Relaxed structures from a DFT study of an O vacancy near the interface of Al2O3 on cation-terminated In0.5Ga0.5As(001)

They can include metastable forms and reference structures, such as a clean host or a free molecule. Learned potentials proposed many of the starting structures, and made any amorphous part.

A periodic cell (Al58As48Ga28H2In28O97, charge +1, net moment 1 μB), relaxed in r2SCAN:
261
Lattice="11.849 0 0 0 11.7451 0 0.4268 0.5867 31.418" pbc="T T T"
In 0.519 0.08 0.096
Ga 9.098 3.13 0.093
O 7.931 10.594 0.114
Ga 2.709 3.322 0.261
In 11.42 6.639 0.295
In 6.174 0.043 0.471
Ga 2.966 9.141 0.846
Ga 9.001 9.281 0.883
As 4.419 4.759 1.507
As 10.277 4.707 1.649
As 7.677 1.808 1.656
As 1.724 1.671 1.833
As 1.579 7.463 1.821
As 7.555 7.475 1.751
As 10.59 10.775 1.897
As 4.456 10.617 2.003
In 0.08 3.222 3.122
In 5.957 3.277 3.074
Ga 9.059 0.372 3.232
Ga 3.131 6.081 3.196
Ga 8.911 6.071 3.244
In 6.03 8.966 3.305
In 0.131 9.111 3.332
Ga 3.044 0.344 3.4
As 1.721 4.634 4.634
As 7.675 10.546 4.625
As 4.5 1.801 4.712
As 10.345 1.845 4.715
As 7.551 4.631 4.693
As 4.362 7.589 4.735
As 10.33 7.569 4.669
As 1.725 10.551 4.8
In 6.073 0.251 6.137
In 0.128 6.127 6.121
Ga 8.995 9.075 6.132
In 11.923 0.315 6.17
Ga 3.074 3.216 6.158
Ga 8.954 3.232 6.187
In 6.008 6.137 6.177
Ga 3.062 9.082 6.237
As 7.625 1.733 7.645
As 1.704 1.76 7.629
As 4.414 4.673 7.643
As 10.355 4.688 7.617
As 1.682 7.601 7.645
As 7.616 7.633 7.614
As 10.339 10.548 7.611
As 4.456 10.561 7.638
Ga 3.067 0.281 9.085
Ga 8.992 0.262 9.099
In 6.021 3.209 9.107
In 11.94 3.212 9.106
Ga 3.056 6.138 9.095
Ga 8.997 6.165 9.07
In 6.024 9.081 9.119
In 11.921 9.081 9.095
As 7.635 4.705 10.545
As 1.674 10.562 10.538
As 4.419 1.745 10.568
As 10.357 1.723 10.575
As 1.675 4.709 10.564
As 4.43 7.578 10.568
As 10.35 7.594 10.576
As 7.63 10.545 10.574
In 6.061 0.31 12.026
Ga 3.041 3.236 11.992
Ga 9.001 3.238 12.003
Ga 3.015 9.05 11.959
Ga 8.973 9.049 12.026
In 11.949 0.26 12.07
In 6.057 6.148 12.068
In 11.95 6.153 12.087
As 4.403 10.514 13.349
As 1.666 1.829 13.48
As 7.64 1.824 13.487
As 4.424 4.661 13.484
As 10.367 4.65 13.544
As 1.68 7.658 13.548
As 10.324 10.493 13.494
As 7.661 7.596 13.571
Ga 3.084 0.282 14.737
Ga 8.999 0.301 14.88
Ga 3.065 6.13 14.925
In 5.988 9.141 14.883
In 5.979 3.203 15.004
In 11.94 3.227 15.1
Ga 9.026 6.078 15.054
In 11.815 9.002 15.059
As 1.624 10.709 16.197
As 4.503 1.482 16.329
As 7.461 10.77 16.292
As 4.511 7.567 16.381
As 10.367 1.597 16.491
As 7.654 4.554 16.522
As 1.781 4.721 16.483
As 10.383 7.45 16.675
Ga 2.914 9.063 17.399
Ga 8.756 9.122 17.485
Ga 3.087 2.927 17.624
In 6.432 6.453 17.792
In 0.441 0.509 17.981
Ga 8.879 2.844 17.994
O 1.537 8.015 18.146
In 6.096 0.402 18.257
In 0.491 6.203 18.282
O 7.405 8.16 18.415
O 1.641 2.135 18.584
O 7.837 1.533 18.928
O 4.36 3.344 18.95
H 9.646 3.706 19.035
O 2.835 10.037 19.086
O 8.749 10.199 19.099
O 3.387 6.035 19.51
O 4.371 0.714 19.617
Al 1.372 9.012 19.569
O 5.743 10.252 19.684
O 0.746 4.641 19.754
Al 4.6 4.856 19.783
O 6.095 5.839 19.798
Al 7.24 9.313 19.76
O 11.524 9.356 19.829
O 11.676 11.778 19.917
Al 1.184 2.978 20.062
Al 10.206 10.653 20.09
Al 4.065 10.797 20.14
O 11.776 6.965 20.463
Al 4.405 2.269 20.57
Al 8.031 1.521 20.737
O 11.502 2.521 20.83
O 6.302 2.25 20.94
O 2.262 8.332 20.943
Al 3.103 6.827 20.989
O 9.602 0.524 21.09
O 2.637 2.951 21.079
Al 0.475 5.528 21.235
O 7.19 8.233 21.228
Al 11.018 8.349 21.318
O 4.779 4.066 21.392
Al 6.2 6.725 21.353
O 9.595 9.532 21.359
O 8.589 3.129 21.536
Al 11.474 0.843 21.57
O 3.207 10.633 21.805
O 7.381 11.968 21.923
Al 10.329 3.3 21.951
Al 6.745 3.736 21.96
O 2.138 5.669 21.99
O 4.556 6.946 21.979
O 4.336 1.227 22.184
O 10.977 4.931 22.228
O 1.28 0.945 22.368
Al 3.12 4.108 22.419
O 6.942 5.51 22.418
O 9.923 7.436 22.521
Al 8.497 8.596 22.469
O 0.338 9.054 22.521
Al 2.156 9.262 22.457
Al 6.016 1.117 22.602
Al 9.025 11.563 22.774
Al 2.903 12.133 22.795
O 10.902 11.472 22.986
O 11.056 2.384 23.286
O 6.522 2.711 23.41
Al 10.309 6.031 23.496
O 1.693 3.731 23.608
O 2.903 8.128 23.624
O 8.616 10.03 23.626
O 4.214 4.79 23.719
Al 1.058 2.066 23.777
Al 3.876 6.607 23.813
Al 11.79 10.23 23.796
O 8.89 1.211 23.941
O 7.775 7.805 23.978
Al 7.252 6.118 24.113
O 1.749 10.333 24.086
O 8.956 5.226 24.264
O 2.822 1.245 24.367
O 11.824 6.319 24.427
O 6.242 12.153 24.396
Al 7.377 1.762 24.611
O 5.392 7.018 24.627
Al 1.266 5.089 24.708
Al 10.35 1.734 24.909
Al 8.87 8.91 25.003
Al 2.415 9.005 25.076
O 12.122 1.457 25.235
Al 5.094 4.484 25.214
O 2.668 5.993 25.245
O 10.865 9.545 25.183
O 6.807 4.833 25.261
O 9.7 7.436 25.598
Al 8.555 4.169 25.708
Al 11.533 7.63 25.737
O 10.275 3.394 25.815
Al 3.699 1.413 25.892
Al 5.429 8.246 25.892
Al 6.119 11.245 25.918
O 4.676 2.938 25.977
O 7.858 2.544 26.059
O 1.261 8.343 26.208
O 3.747 8.802 26.193
O 9.762 0.531 26.273
O 1.116 4.285 26.296
O 8.563 9.692 26.576
O 4.604 11.794 26.576
Al 10.301 10.578 26.734
Al 0.768 1.043 26.836
O 4.584 5.325 26.823
Al 2.678 5.11 27
O 6.616 7.507 27.003
O 12.111 11.159 27.026
O 2.42 1.469 27.143
Al 11.493 3.677 27.102
O 11.261 6.451 27.103
Al 9.504 6.57 27.116
O 6.993 12.074 27.233
O 8.729 5.033 27.277
Al 8.491 1.324 27.387
Al 2.647 8.098 27.586
Al 4.891 3.653 27.747
O 11.574 2.057 27.863
O 1.988 6.456 27.982
Al 7.657 8.82 27.957
Al 5.646 6.336 28.057
O 3.149 3.813 28.196
O 10.822 9.467 28.183
O 4.228 7.552 28.335
O 6.052 9.709 28.288
O 8.915 7.478 28.423
Al 5.444 12.11 28.389
O 4.953 2.093 28.501
O 6.272 4.635 28.47
Al 12.21 6.17 28.533
O 8.731 2.665 28.571
Al 0.404 10.388 28.591
Al 8.003 4.225 28.746
O 11.829 4.463 28.718
O 2.001 9.516 28.661
Al 3.114 1.953 28.777
O 9.309 12.051 28.807
O 3.742 11.901 29.158
Al 10.664 1.359 29.255
Al 10.001 8.493 29.449
Al 5.239 8.578 29.362
O 8.428 9.518 29.435
O 6.261 7.15 29.666
O 11.482 7.213 29.679
O 11.832 11.732 29.706
Al 3.055 10.465 29.758
Al 8.131 11.173 29.782
O 6.548 11.979 29.838
O 1.746 2.11 29.923
Al 0.675 3.512 30.07
O 8.339 4.775 30.438
O 4.23 9.367 30.537
O 10.92 2.65 30.571
H 4.146 3.244 30.685
O 1.533 4.651 31.075
O 10.443 8.827 31.16
O 2.172 10.739 31.245
In 6.957 6.26 31.415

A periodic cell (Al58As48Ga28H2In28O97, charge +2), relaxed in r2SCAN:
261
Lattice="11.849 0 0 0 11.7451 0 0.4268 0.5867 31.418" pbc="T T T"
Ga 9.066 3.189 0.112
O 7.797 10.533 0.069
In 0.506 0.181 0.192
In 6.552 5.706 0.191
In 11.271 6.776 0.185
Ga 2.704 3.392 0.269
In 6.114 0.041 0.547
Ga 8.945 9.344 0.863
Ga 2.837 9.198 1
As 4.393 4.779 1.562
As 10.255 4.793 1.622
As 7.649 1.829 1.659
As 1.448 7.46 1.826
As 7.572 7.538 1.835
As 1.731 1.762 1.87
As 10.54 10.809 1.9
As 4.4 10.645 2.091
In 0.043 3.294 3.123
In 5.934 3.279 3.114
Ga 3.063 6.106 3.212
Ga 9.023 0.406 3.251
Ga 8.913 6.102 3.294
In 5.998 9.001 3.367
In 0.061 9.131 3.356
Ga 3.009 0.392 3.457
As 10.327 1.879 4.708
As 7.536 4.646 4.704
As 1.686 4.659 4.662
As 4.318 7.598 4.744
As 10.304 7.592 4.723
As 7.656 10.578 4.654
As 4.478 1.827 4.757
As 1.678 10.57 4.806
In 6.05 0.265 6.169
In 11.891 0.34 6.175
Ga 3.047 3.239 6.185
Ga 8.935 3.243 6.198
In 0.107 6.147 6.158
In 5.978 6.146 6.181
Ga 3.027 9.098 6.242
Ga 8.962 9.095 6.165
As 1.685 1.764 7.634
As 10.337 4.689 7.628
As 7.588 7.635 7.621
As 4.433 10.56 7.642
As 10.323 10.562 7.619
As 7.616 1.741 7.657
As 4.4 4.682 7.655
As 1.671 7.613 7.663
Ga 3.049 0.279 9.086
Ga 8.978 0.262 9.106
In 6.008 3.212 9.112
In 11.923 3.211 9.11
Ga 3.045 6.141 9.104
Ga 8.976 6.163 9.07
In 6 9.079 9.123
In 11.904 9.089 9.099
As 7.629 4.697 10.546
As 1.669 10.553 10.538
As 4.412 1.734 10.559
As 10.352 1.711 10.574
As 1.67 4.698 10.559
As 4.425 7.566 10.572
As 10.34 7.586 10.566
As 7.623 10.531 10.567
Ga 3.008 9.032 11.95
In 6.056 0.295 12.011
Ga 3.037 3.219 11.98
Ga 8.996 3.222 11.992
Ga 8.965 9.031 12.016
In 11.942 0.244 12.063
In 6.054 6.135 12.067
In 11.941 6.138 12.068
As 4.411 10.486 13.329
As 1.67 1.803 13.466
As 7.644 1.797 13.468
As 4.426 4.633 13.469
As 10.374 4.622 13.524
As 1.679 7.628 13.528
As 10.323 10.468 13.481
As 7.669 7.57 13.566
Ga 3.088 11.99 14.706
Ga 9.003 0.278 14.859
Ga 3.067 6.1 14.898
In 5.997 9.12 14.864
In 5.983 3.167 14.978
Ga 9.033 6.034 15.032
In 11.816 8.965 15.028
In 11.945 3.196 15.075
As 1.636 10.659 16.162
As 4.517 1.432 16.294
As 4.517 7.532 16.341
As 7.483 10.736 16.275
As 10.381 1.564 16.469
As 7.671 4.497 16.496
As 1.803 4.669 16.457
As 10.404 7.399 16.647
Ga 2.926 9.019 17.363
Ga 8.78 9.067 17.435
Ga 3.106 2.868 17.588
In 6.432 6.396 17.727
In 0.463 0.461 17.927
Ga 8.899 2.798 17.977
O 1.572 7.949 18.13
In 6.108 0.367 18.221
In 0.511 6.144 18.236
O 7.4 8.111 18.33
O 1.655 2.084 18.551
O 7.868 1.471 18.905
O 4.38 3.249 18.924
H 9.658 3.656 19.029
O 2.849 9.991 19.055
O 8.783 10.106 19.081
O 3.429 5.932 19.444
Al 1.407 8.952 19.544
O 4.389 0.649 19.599
O 0.771 4.586 19.744
Al 4.649 4.762 19.736
O 6.133 5.758 19.743
Al 7.246 9.245 19.683
O 5.759 10.187 19.656
O 11.559 9.298 19.809
O 11.723 11.716 19.876
Al 1.206 2.919 20.027
Al 10.239 10.595 20.048
Al 4.086 10.735 20.11
O 11.843 6.928 20.476
Al 4.43 2.184 20.554
Al 8.069 1.437 20.709
O 11.551 2.45 20.845
O 6.33 2.141 20.911
Al 3.155 6.756 20.896
O 2.339 8.27 20.902
O 9.642 0.461 21.05
O 2.644 2.859 21.067
O 7.256 8.151 21.133
Al 0.52 5.477 21.217
O 4.811 3.969 21.346
Al 6.267 6.645 21.286
Al 11.079 8.319 21.307
O 9.665 9.521 21.374
Al 11.531 0.757 21.515
O 8.624 3.046 21.521
O 3.258 10.579 21.782
Al 10.362 3.229 21.937
Al 6.756 3.627 21.904
O 4.608 6.865 21.91
O 7.433 11.895 21.928
O 2.205 5.629 21.968
O 4.37 1.147 22.199
O 11.014 4.874 22.211
O 6.986 5.391 22.341
O 1.31 0.873 22.413
Al 3.106 4.005 22.386
Al 8.543 8.53 22.391
Al 2.257 9.192 22.421
O 9.942 7.384 22.466
O 0.431 9.018 22.493
Al 6.055 1.027 22.597
Al 9.08 11.474 22.741
Al 2.942 12.05 22.849
O 10.954 11.422 22.934
O 11.069 2.387 23.326
O 6.573 2.621 23.374
Al 10.34 5.993 23.43
O 1.644 3.726 23.596
Al 3.839 6.472 23.628
O 2.955 8.042 23.604
O 8.591 9.944 23.591
O 4.178 4.658 23.653
Al 11.94 10.247 23.719
Al 1.062 2.045 23.775
O 7.606 7.691 23.782
O 8.968 1.099 23.957
Al 7.286 5.976 24.014
O 1.904 10.283 24.053
O 9.005 5.297 24.328
O 2.89 1.24 24.399
O 11.762 6.387 24.442
O 6.338 12.076 24.458
Al 7.455 1.705 24.568
O 5.331 6.678 24.594
Al 1.195 5.092 24.702
Al 10.374 1.738 24.923
Al 8.231 8.889 24.932
Al 2.448 8.883 25.077
Al 5.089 4.589 25.158
O 6.837 4.75 25.22
O 2.655 5.925 25.201
O 11.123 9.671 25.179
O 12.149 1.433 25.256
Al 11.424 7.817 25.701
O 9.465 7.86 25.691
O 10.263 3.395 25.84
Al 8.554 4.161 25.751
Al 3.816 1.444 25.905
O 7.92 2.485 26.02
O 4.702 3.066 26.008
Al 6.328 11.264 26.052
Al 4.986 7.325 26.17
O 1.234 8.361 26.228
O 7.257 9.692 26.165
O 1.04 4.323 26.311
O 3.723 8.553 26.256
O 9.841 12.234 26.339
Al 10.775 10.738 26.581
O 4.734 11.806 26.6
O 4.551 5.589 26.828
Al 0.898 1.176 26.862
Al 2.606 5.148 26.991
O 11.08 6.593 27.012
O 2.535 1.592 27.141
Al 11.433 3.713 27.143
Al 9.323 6.739 27.06
O 0.555 11.257 27.114
O 8.635 5.158 27.25
O 6.393 7.41 27.212
O 7.08 12.109 27.421
Al 8.547 1.401 27.465
Al 2.561 8.119 27.696
Al 4.899 3.667 27.756
O 11.615 2.099 27.883
O 1.869 6.48 27.945
Al 7.286 8.914 27.925
O 10.824 9.635 28.045
O 3.188 3.931 28.186
Al 5.551 6.342 28.432
Al 12.056 6.275 28.43
O 8.72 7.635 28.373
O 4.93 2.114 28.5
O 8.697 2.851 28.486
O 5.798 9.776 28.526
Al 5.402 12.107 28.458
O 6.192 4.668 28.559
O 4.091 7.517 28.58
O 11.742 4.565 28.718
Al 0.437 10.442 28.675
Al 3.122 2.013 28.826
Al 7.97 4.36 28.769
O 1.985 9.526 28.778
O 9.32 0.554 28.974
O 8.367 9.797 29.063
O 3.676 11.95 29.204
Al 10.783 1.409 29.338
Al 9.854 8.698 29.275
O 11.388 7.383 29.55
Al 5.091 8.595 29.587
Al 8.059 11.344 29.739
O 11.863 11.765 29.774
O 1.707 2.209 29.897
O 6.167 7.207 29.909
Al 3.023 10.528 29.88
O 6.471 12.111 29.915
Al 0.661 3.632 30.078
O 8.31 4.869 30.468
O 10.937 2.742 30.593
H 4.102 3.279 30.672
O 4.121 9.417 30.732
O 10.278 8.959 31
O 1.544 4.738 31.079
O 2.112 10.826 31.34

A periodic cell (Al58As48Ga28H2In28O97, charge +2), relaxed in r2SCAN:
261
Lattice="11.849 0 0 0 11.7451 0 0.4268 0.5867 31.418" pbc="T T T"
In 6.469 5.636 0.037
In 0.474 0.054 0.142
O 7.896 10.56 0.125
Ga 9.07 3.132 0.17
Ga 2.667 3.343 0.295
In 11.379 6.619 0.306
In 6.12 11.717 0.498
Ga 2.936 9.088 0.828
Ga 8.968 9.263 0.922
As 4.383 4.735 1.553
As 7.623 1.768 1.658
As 10.255 4.7 1.69
As 1.7 1.658 1.84
As 1.548 7.43 1.82
As 7.52 7.449 1.764
As 10.558 10.751 1.927
As 4.408 10.554 2.014
In 5.927 3.242 3.104
In 0.06 3.201 3.15
Ga 3.099 6.067 3.227
Ga 9.019 0.353 3.25
Ga 8.877 6.055 3.271
In 6.002 8.933 3.332
In 0.112 9.082 3.347
Ga 3.009 0.315 3.408
As 7.646 10.523 4.634
As 4.469 1.764 4.721
As 10.313 1.826 4.722
As 1.696 4.615 4.652
As 7.522 4.608 4.705
As 10.305 7.549 4.679
As 4.332 7.568 4.757
As 1.696 10.53 4.81
In 0.103 6.111 6.137
Ga 8.975 9.059 6.141
In 6.051 0.23 6.152
In 11.896 0.298 6.177
Ga 3.052 3.193 6.168
Ga 8.931 3.216 6.199
In 5.984 6.114 6.193
Ga 3.039 9.069 6.252
As 1.682 1.741 7.63
As 7.607 1.715 7.649
As 4.392 4.65 7.648
As 10.335 4.669 7.622
As 1.661 7.586 7.65
As 7.597 7.617 7.614
As 4.436 10.544 7.646
As 10.318 10.531 7.613
Ga 8.978 0.248 9.1
Ga 3.051 0.27 9.087
In 6.008 3.195 9.11
In 11.926 3.2 9.107
Ga 3.04 6.125 9.096
Ga 8.98 6.153 9.068
In 6.011 9.068 9.122
In 11.906 9.071 9.097
As 7.622 4.695 10.539
As 1.662 10.552 10.534
As 4.407 1.732 10.563
As 10.345 1.71 10.57
As 1.663 4.697 10.56
As 4.417 7.566 10.564
As 10.336 7.582 10.568
As 7.62 10.532 10.57
In 6.056 0.302 12.017
Ga 3.036 3.228 11.982
Ga 8.992 3.231 11.989
Ga 3.007 9.045 11.95
Ga 8.965 9.038 12.017
In 11.944 0.254 12.063
In 6.05 6.142 12.06
In 11.942 6.149 12.074
As 4.402 10.506 13.339
As 1.666 1.821 13.469
As 7.635 1.819 13.472
As 10.359 4.645 13.524
As 4.418 4.655 13.471
As 1.674 7.653 13.532
As 10.319 10.485 13.48
As 7.655 7.589 13.562
Ga 3.09 0.279 14.722
Ga 8.996 0.295 14.855
Ga 3.064 6.132 14.903
In 5.983 9.134 14.873
In 5.982 3.205 14.984
Ga 9.022 6.07 15.032
In 11.82 9.003 15.04
In 11.938 3.228 15.069
As 1.644 10.698 16.176
As 4.497 1.503 16.321
As 7.452 10.779 16.269
As 4.506 7.557 16.369
As 10.375 1.593 16.455
As 7.656 4.551 16.505
As 1.77 4.732 16.456
As 10.379 7.449 16.647
Ga 2.924 9.059 17.397
Ga 8.746 9.115 17.433
Ga 3.083 2.962 17.602
In 6.428 6.44 17.775
In 0.476 0.532 17.916
Ga 8.898 2.847 17.949
O 1.548 8.015 18.143
In 6.085 0.429 18.23
In 0.48 6.218 18.242
O 7.375 8.172 18.361
O 1.668 2.142 18.586
O 7.845 1.54 18.887
O 4.332 3.413 18.951
H 9.672 3.7 18.993
O 2.845 10.032 19.086
O 8.761 10.172 19.063
O 4.351 0.75 19.624
O 3.416 6.149 19.588
Al 1.391 8.989 19.58
O 0.778 4.655 19.718
Al 7.227 9.328 19.696
O 5.75 10.301 19.665
Al 4.58 4.922 19.788
O 6.104 5.862 19.812
O 11.538 9.356 19.823
O 11.705 11.765 19.837
Al 10.221 10.642 20.024
Al 1.211 2.999 20.053
Al 4.06 10.823 20.127
O 11.833 6.997 20.441
Al 4.379 2.325 20.535
Al 8.062 1.545 20.683
O 11.528 2.504 20.816
O 6.299 2.306 20.861
O 9.612 0.498 21
O 2.289 8.381 20.986
O 2.652 3.034 21.09
Al 3.16 6.899 21.098
Al 0.551 5.559 21.188
O 7.202 8.273 21.174
Al 11.036 8.359 21.3
O 4.798 4.145 21.407
Al 6.201 6.79 21.357
O 9.613 9.57 21.356
Al 11.525 0.802 21.462
O 8.646 3.142 21.466
Al 6.769 3.832 21.788
O 3.213 10.682 21.815
Al 10.383 3.311 21.922
O 2.164 5.707 22.016
O 7.408 12.092 21.959
O 11.041 4.944 22.15
O 4.61 7.034 22.099
O 4.321 1.338 22.18
O 1.286 1.003 22.323
O 7.034 5.555 22.332
Al 8.501 8.587 22.418
Al 3.168 4.19 22.455
O 9.922 7.417 22.471
O 0.329 9.037 22.529
Al 2.146 9.309 22.49
Al 6 1.259 22.551
Al 9.082 11.49 22.665
Al 2.903 0.449 22.751
O 10.952 11.466 22.883
O 11.109 2.524 23.345
O 6.62 2.904 23.276
Al 10.38 6.008 23.413
O 8.606 10.006 23.587
O 1.766 3.761 23.654
O 2.821 8.182 23.702
O 9.092 1.156 23.835
Al 1.05 2.111 23.751
O 4.264 4.907 23.811
Al 11.757 10.226 23.772
O 7.744 7.751 23.894
Al 7.487 6.027 23.997
Al 3.902 6.76 24.026
O 1.689 10.407 24.082
Al 7.631 1.879 24.233
O 9.066 5.13 24.206
O 2.783 1.288 24.337
O 6.285 0.737 24.351
O 11.822 6.312 24.415
Al 1.269 5.1 24.741
Al 10.415 1.731 24.903
O 5.124 7.421 25.032
Al 8.77 8.88 24.969
Al 2.35 9.127 25.122
O 12.143 1.416 25.224
Al 5.181 4.45 25.23
O 6.866 4.915 25.222
O 10.832 9.531 25.156
O 2.635 6.01 25.359
O 9.636 7.411 25.57
Al 8.562 4.142 25.707
Al 11.474 7.617 25.7
Al 3.49 1.389 25.905
O 7.757 2.477 25.876
O 10.219 3.322 25.866
Al 6.037 1.19 26.026
O 4.884 2.77 25.978
O 1.177 8.335 26.186
O 9.751 0.508 26.28
O 1.062 4.282 26.32
O 3.521 9.172 26.396
Al 5.142 8.332 26.528
O 8.545 9.649 26.557
O 4.645 12.016 26.569
Al 10.258 10.515 26.701
O 4.628 5.181 26.835
Al 0.66 1.002 26.862
Al 2.645 5.134 27.032
Al 11.453 3.659 27.143
O 11.222 6.453 27.092
Al 9.463 6.566 27.106
O 6.713 7.383 27.059
O 12.058 11.109 27.052
O 2.302 1.474 27.172
O 8.721 5.008 27.264
O 6.924 0.651 27.426
Al 8.565 1.292 27.431
Al 2.465 8.152 27.558
O 11.516 2.034 27.892
Al 4.863 3.618 27.855
Al 7.657 8.747 27.889
Al 5.763 6.203 28.011
O 1.951 6.475 28.046
O 4.265 7.523 28.036
O 5.906 9.503 28.003
O 3.105 3.783 28.165
O 10.714 9.473 28.214
Al 5.349 12.077 28.424
O 8.865 2.685 28.508
O 6.328 4.517 28.472
Al 12.151 6.168 28.543
O 8.906 7.424 28.457
O 4.865 2.076 28.634
Al 12.136 10.384 28.649
O 11.786 4.457 28.744
O 1.843 9.46 28.736
Al 3.025 1.921 28.81
Al 8.073 4.201 28.773
O 9.239 12.044 28.878
O 3.628 11.836 29.091
Al 10.597 1.381 29.31
Al 5.173 8.476 29.291
O 8.274 9.46 29.413
Al 9.936 8.462 29.475
O 6.084 7.011 29.682
O 11.423 7.201 29.693
Al 2.962 10.414 29.746
O 11.764 11.743 29.745
Al 8.061 11.116 29.809
O 6.397 11.746 29.875
O 1.686 2.112 29.953
Al 0.621 3.518 30.12
O 4.154 9.279 30.435
O 8.332 4.748 30.46
O 10.876 2.658 30.618
H 4.082 3.316 30.672
O 1.486 4.668 31.101
O 10.386 8.828 31.162
O 2.156 10.727 31.259
